Relaxed structures: P6/mmm TiB2(0001) on P63mc CdS(0001)B

7 cells of TiB2(0001) on 4 of CdS(0001)B, with [1-540] along [11-20]; the film is strained by +3.6% and +3.6% in the plane and −0.5% along its normal. The learned potential PET-MAD placed the film on the substrate, for up to three pairs of terminations. DFT then relaxed up to 6 Å on each side of the interface, with the rest of the substrate held and the rest of the film rigid, and the same atoms of each slab alone.

The interface (56 B, 28 Cd, 28 S and 28 Ti atoms), relaxed in r2SCAN+rVV10:
140
Lattice="8.2985 0 0 4.1492 7.1867 0 0 0 50.4" pbc="T T F"
S 6.231 3.59 7.679
Cd 6.233 1.442 9.176
Cd 4.374 4.672 9.168
Cd 8.091 4.669 9.162
S 10.378 5.995 9.764
Cd 2.078 1.209 10.198
S 4.162 2.407 10.331
S 8.299 2.41 10.336
S 6.234 5.991 10.329
Cd 10.372 5.987 12.437
Cd 4.175 2.408 12.846
Cd 8.274 2.408 12.849
Cd 6.224 5.958 12.843
S 2.075 1.198 13.573
S 6.224 1.198 13.573
S 4.149 4.791 13.573
S 8.299 4.791 13.573
Cd 2.075 1.198 16.114
Cd 6.224 1.198 16.114
Cd 4.149 4.791 16.114
Cd 8.299 4.791 16.114
S 4.149 2.396 16.953
S 8.298 2.396 16.953
S 6.224 5.989 16.953
S 10.373 5.989 16.953
Cd 4.149 2.396 19.494
Cd 8.298 2.396 19.494
Cd 6.224 5.989 19.494
Cd 10.373 5.989 19.494
S 2.075 1.198 20.334
S 6.224 1.198 20.334
S 4.149 4.791 20.334
S 8.299 4.791 20.334
Cd 2.075 1.198 22.875
Cd 6.224 1.198 22.875
Cd 4.149 4.791 22.875
Cd 8.299 4.791 22.875
S 4.149 2.396 23.714
S 8.298 2.396 23.714
S 6.224 5.989 23.714
S 10.373 5.989 23.714
Cd 4.186 2.491 26.212
Cd 10.305 5.934 26.187
Cd 8.229 2.291 26.271
Cd 6.256 6.08 26.307
S 6.117 1.113 27.084
S 2.127 1.316 27.086
S 8.268 4.71 27.056
S 4.139 4.888 27.063
Cd 5.55 0.337 29.46
Cd 2.68 2.029 29.48
Cd 8.742 4.447 29.517
Cd 3.621 5.239 29.509
S 6.543 6.38 30.145
S 8.258 1.286 30.153
S 5.783 3.287 30.152
Ti 3.497 0.495 31.846
Ti 6.505 1.633 31.827
Ti 9.405 2.61 31.846
Ti 4.108 3.589 31.83
Ti 7.002 4.67 31.829
Ti 10.056 5.665 31.824
Ti 4.735 6.77 31.804
B 5.298 0.208 33.322
B 1.728 0.894 33.329
B 4.694 1.916 33.317
B 2.915 2.261 33.333
B 7.654 2.954 33.334
B 2.323 3.971 33.312
B 8.845 4.325 33.328
B 5.282 4.998 33.319
B 3.512 5.347 33.323
B 8.252 6.023 33.318
B 11.221 7.056 33.304
B 8.254 1.241 33.371
B 5.874 3.29 33.379
B 6.473 6.372 33.372
Ti 3.514 0.554 34.921
Ti 6.474 1.578 34.926
Ti 9.434 2.613 34.922
Ti 4.099 3.629 34.921
Ti 7.066 4.666 34.929
Ti 10.035 5.687 34.906
Ti 4.691 6.709 34.925
B 5.288 0.21 36.504
B 1.732 0.895 36.504
B 8.252 1.237 36.504
B 4.696 1.921 36.504
B 2.917 2.264 36.504
B 7.659 2.948 36.504
B 5.881 3.29 36.504
B 2.325 3.975 36.504
B 8.845 4.317 36.504
B 5.288 5.001 36.504
B 3.51 5.344 36.504
B 8.252 6.028 36.504
B 6.474 6.37 36.504
B 11.216 7.055 36.504
Ti 3.51 0.552 38.106
Ti 6.474 1.579 38.106
Ti 9.438 2.606 38.106
Ti 4.103 3.632 38.106
Ti 7.066 4.659 38.106
Ti 10.03 5.686 38.106
Ti 4.696 6.713 38.106
B 5.288 0.21 39.697
B 1.731 0.894 39.697
B 8.252 1.237 39.697
B 4.695 1.921 39.697
B 2.917 2.263 39.697
B 7.659 2.948 39.697
B 5.881 3.29 39.697
B 2.324 3.974 39.697
B 8.844 4.317 39.697
B 5.288 5.001 39.697
B 3.51 5.343 39.697
B 8.252 6.028 39.697
B 6.473 6.37 39.697
B 11.215 7.055 39.697
Ti 3.509 0.551 41.317
Ti 6.472 1.577 41.317
Ti 9.436 2.604 41.317
Ti 4.101 3.631 41.317
Ti 7.065 4.657 41.317
Ti 10.029 5.684 41.317
Ti 4.694 6.711 41.317
B 5.287 0.21 42.742
B 1.729 0.893 42.741
B 8.251 1.237 42.742
B 4.693 1.92 42.741
B 2.916 2.264 42.742
B 7.657 2.946 42.741
B 5.88 3.29 42.742
B 2.322 3.973 42.741
B 8.843 4.317 42.742
B 5.286 5 42.741
B 3.509 5.344 42.742
B 8.249 6.026 42.741
B 6.473 6.37 42.742
B 11.213 7.053 42.741

The strained slab of P6/mmm TiB2(0001) alone (56 B and 28 Ti atoms), relaxed in r2SCAN+rVV10:
84
Lattice="8.2985 0 0 4.1492 7.1867 0 0 0 24" pbc="T T F"
Ti 3.508 0.557 6.571
Ti 6.472 1.584 6.571
Ti 9.436 2.611 6.571
Ti 4.101 3.637 6.571
Ti 7.065 4.664 6.571
Ti 10.028 5.691 6.571
Ti 4.694 6.717 6.571
B 5.291 0.218 8.055
B 1.725 0.897 8.055
B 8.255 1.244 8.055
B 4.689 1.924 8.055
B 2.92 2.271 8.055
B 7.652 2.95 8.055
B 5.884 3.298 8.055
B 2.318 3.977 8.055
B 8.848 4.324 8.055
B 5.282 5.004 8.055
B 3.513 5.351 8.055
B 8.245 6.03 8.055
B 6.477 6.378 8.055
B 11.209 7.057 8.055
Ti 3.508 0.557 9.654
Ti 6.472 1.584 9.654
Ti 9.436 2.611 9.654
Ti 4.101 3.637 9.654
Ti 7.065 4.664 9.654
Ti 10.028 5.691 9.654
Ti 4.694 6.717 9.654
B 5.287 0.215 11.238
B 1.73 0.899 11.238
B 8.25 1.242 11.238
B 4.694 1.926 11.238
B 2.916 2.268 11.238
B 7.657 2.953 11.238
B 5.879 3.295 11.238
B 2.323 3.979 11.238
B 8.843 4.322 11.238
B 5.287 5.006 11.238
B 3.508 5.348 11.238
B 8.25 6.033 11.238
B 6.472 6.375 11.238
B 11.214 7.06 11.238
Ti 3.508 0.557 12.84
Ti 6.472 1.584 12.84
Ti 9.436 2.611 12.84
Ti 4.101 3.637 12.84
Ti 7.065 4.664 12.84
Ti 10.028 5.691 12.84
Ti 4.694 6.717 12.84
B 5.286 0.215 14.43
B 1.73 0.899 14.43
B 8.25 1.242 14.43
B 4.693 1.926 14.43
B 2.915 2.268 14.43
B 7.657 2.953 14.43
B 5.879 3.295 14.43
B 2.322 3.979 14.43
B 8.843 4.322 14.43
B 5.286 5.006 14.43
B 3.508 5.348 14.43
B 8.25 6.033 14.43
B 6.472 6.375 14.43
B 11.214 7.059 14.43
Ti 3.507 0.556 16.05
Ti 6.471 1.582 16.05
Ti 9.434 2.609 16.05
Ti 4.1 3.636 16.05
Ti 7.063 4.662 16.05
Ti 10.027 5.689 16.05
Ti 4.692 6.716 16.05
B 5.285 0.215 17.476
B 1.728 0.898 17.475
B 8.249 1.242 17.476
B 4.691 1.925 17.475
B 2.914 2.269 17.476
B 7.655 2.951 17.475
B 5.878 3.295 17.476
B 2.32 3.978 17.475
B 8.842 4.322 17.476
B 5.284 5.004 17.475
B 3.507 5.349 17.476
B 8.248 6.031 17.475
B 6.471 6.375 17.476
B 11.211 7.058 17.475

The interface (56 B, 28 Cd, 28 S and 28 Ti atoms), relaxed in r2SCAN+rVV10:
140
Lattice="8.2985 0 0 4.1492 7.1867 0 0 0 48" pbc="T T F"
Cd 4.296 2.491 6.748
Cd 8.172 2.491 6.749
S 6.235 0.998 6.794
S 3.968 4.913 6.803
S 8.49 4.913 6.806
Cd 6.229 5.843 6.755
S 2.083 1.212 6.857
Cd 6.229 1.141 9.313
Cd 4.1 4.825 9.323
Cd 8.352 4.825 9.325
Cd 2.08 1.206 9.436
S 4.177 2.412 10.192
S 8.28 2.411 10.192
S 6.226 5.973 10.193
S 10.375 5.995 10.258
Cd 4.149 2.396 12.744
Cd 8.298 2.396 12.744
Cd 6.224 5.989 12.744
Cd 10.373 5.989 12.744
S 2.075 1.198 13.584
S 6.224 1.198 13.584
S 4.149 4.791 13.584
S 8.299 4.791 13.584
Cd 2.075 1.198 16.125
Cd 6.224 1.198 16.125
Cd 4.149 4.791 16.125
Cd 8.299 4.791 16.125
S 4.149 2.396 16.964
S 8.298 2.396 16.964
S 6.224 5.989 16.964
S 10.373 5.989 16.964
Cd 4.149 2.396 19.505
Cd 8.298 2.396 19.505
Cd 6.224 5.989 19.505
Cd 10.373 5.989 19.505
S 2.075 1.198 20.345
S 6.224 1.198 20.345
S 4.149 4.791 20.345
S 8.299 4.791 20.345
Cd 2.075 1.198 22.885
Cd 6.224 1.198 22.885
Cd 4.149 4.791 22.885
Cd 8.299 4.791 22.885
S 6.236 5.995 23.577
S 4.128 2.376 23.719
S 8.296 2.34 23.843
S 10.283 6.006 23.926
Cd 1.345 0.095 25.604
Cd 3.245 2.455 26.087
S 4.355 4.921 26.253
Cd 10.377 5.901 26.518
Cd 1.162 1.212 28.048
Cd 5.912 5.12 28.171
S 6.113 0.312 28.589
S 9.336 4.361 28.59
S 3.72 2.41 28.692
Ti 4.23 0.671 30.281
Ti 7.203 1.612 30.307
Ti 1.877 2.732 30.315
Ti 7.745 4.749 30.338
Ti 10.675 5.757 30.279
Ti 4.802 3.708 30.39
Ti 5.416 6.787 30.417
B 5.998 0.289 31.843
B 2.438 0.981 31.823
B 8.961 1.334 31.844
B 5.402 1.994 31.818
B 8.364 3.033 31.815
B 6.592 3.368 31.827
B 3.027 4.056 31.829
B 4.211 5.433 31.836
B 8.955 6.103 31.809
B 7.186 6.461 31.841
B 11.914 7.134 31.82
B 3.625 2.344 31.873
B 9.548 4.401 31.861
B 5.991 5.079 31.856
Ti 4.218 0.632 33.425
Ti 7.182 1.663 33.417
Ti 1.843 2.688 33.429
Ti 4.806 3.716 33.434
Ti 7.775 4.739 33.428
Ti 10.732 5.771 33.422
Ti 5.402 6.795 33.434
B 5.994 0.292 35.01
B 2.437 0.976 35.01
B 8.957 1.318 35.01
B 5.401 2.003 35.01
B 3.623 2.345 35.01
B 8.365 3.03 35.01
B 6.586 3.372 35.01
B 3.03 4.056 35.01
B 9.55 4.399 35.01
B 5.994 5.083 35.01
B 4.215 5.425 35.01
B 8.957 6.11 35.01
B 7.179 6.452 35.01
B 11.921 7.136 35.01
Ti 4.215 0.634 36.612
Ti 7.179 1.661 36.612
Ti 1.844 2.687 36.612
Ti 4.808 3.714 36.612
Ti 7.772 4.741 36.612
Ti 10.736 5.767 36.612
Ti 5.401 6.794 36.612
B 5.993 0.291 38.202
B 2.437 0.976 38.202
B 8.957 1.318 38.202
B 5.4 2.003 38.202
B 3.622 2.345 38.202
B 8.364 3.029 38.202
B 6.586 3.371 38.202
B 3.029 4.056 38.202
B 9.55 4.398 38.202
B 5.993 5.083 38.202
B 4.215 5.425 38.202
B 8.957 6.109 38.202
B 7.179 6.452 38.202
B 11.921 7.136 38.202
Ti 4.214 0.632 39.822
Ti 7.178 1.659 39.822
Ti 1.843 2.686 39.822
Ti 4.807 3.712 39.822
Ti 7.771 4.739 39.822
Ti 10.734 5.766 39.822
Ti 5.399 6.792 39.822
B 5.992 0.292 41.248
B 2.435 0.975 41.247
B 8.956 1.319 41.248
B 5.398 2.001 41.247
B 3.621 2.345 41.248
B 8.362 3.028 41.247
B 6.585 3.372 41.248
B 3.027 4.054 41.247
B 9.549 4.399 41.248
B 5.991 5.081 41.247
B 4.214 5.425 41.248
B 8.955 6.108 41.247
B 7.178 6.452 41.248
B 11.919 7.135 41.247

The slab of P63mc CdS(0001)B alone (28 Cd and 28 S atoms), relaxed in r2SCAN+rVV10:
56
Lattice="8.2985 0 0 4.1492 7.1867 0 0 0 34.56" pbc="T T F"
Cd 4.296 2.491 6.627
Cd 8.172 2.491 6.627
Cd 6.229 5.843 6.633
S 6.235 0.998 6.673
S 2.083 1.212 6.735
S 3.968 4.913 6.682
S 8.49 4.913 6.685
Cd 6.229 1.141 9.191
Cd 4.1 4.825 9.201
Cd 8.352 4.825 9.203
Cd 2.08 1.206 9.314
S 4.177 2.412 10.071
S 8.28 2.411 10.071
S 6.226 5.973 10.072
S 10.375 5.995 10.137
Cd 4.149 2.396 12.623
Cd 8.298 2.396 12.623
Cd 6.224 5.989 12.623
Cd 10.373 5.989 12.623
S 2.075 1.198 13.462
S 6.224 1.198 13.462
S 4.149 4.791 13.462
S 8.299 4.791 13.462
Cd 2.075 1.198 16.003
Cd 6.224 1.198 16.003
Cd 4.149 4.791 16.003
Cd 8.299 4.791 16.003
S 4.149 2.396 16.843
S 8.298 2.396 16.843
S 6.224 5.989 16.843
S 10.373 5.989 16.843
Cd 4.149 2.396 19.383
Cd 8.298 2.396 19.383
Cd 6.224 5.989 19.383
Cd 10.373 5.989 19.383
S 2.075 1.198 20.223
S 6.224 1.198 20.223
S 4.149 4.791 20.223
S 8.299 4.791 20.223
Cd 2.075 1.198 22.764
Cd 6.224 1.198 22.764
Cd 4.149 4.791 22.764
Cd 8.299 4.791 22.764
S 8.297 2.399 23.54
S 6.226 5.986 23.538
S 10.368 5.986 23.537
S 4.148 2.394 23.736
Cd 8.288 2.578 26.044
Cd 6.379 5.884 26.04
Cd 10.199 5.886 26.039
Cd 4.137 2.383 26.327
S 1.984 1.142 26.997
S 6.298 1.143 26.992
S 4.141 4.876 26.986
S 8.291 4.785 27.155
Cd 12.438 7.174 27.98
